Relaxed crystal structures

V4Co2N (Fd-3m), relaxed in r2SCAN:
{"group": "Fd-3m", "origin": 2, "cell": {"a": 10.775}, "sites": [["V", "16c", 0, 0, 0], ["V", "48f", 0.4396, 0.125, 0.125], ["Co", "32e", 0.2083, 0.2083, 0.2083], ["N", "16d", 0.5, 0.5, 0.5]]}

BiU2ON (I-4m2), relaxed in r2SCAN:
{"group": "I-4m2", "cell": {"a": 3.953, "c": 12.676}, "sites": [["Bi", "2a", 0, 0, 0], ["U", "4e", 0, 0, 0.3421], ["N", "2c", 0, 0.5, 0.25], ["O", "2d", 0, 0.5, 0.75]]}
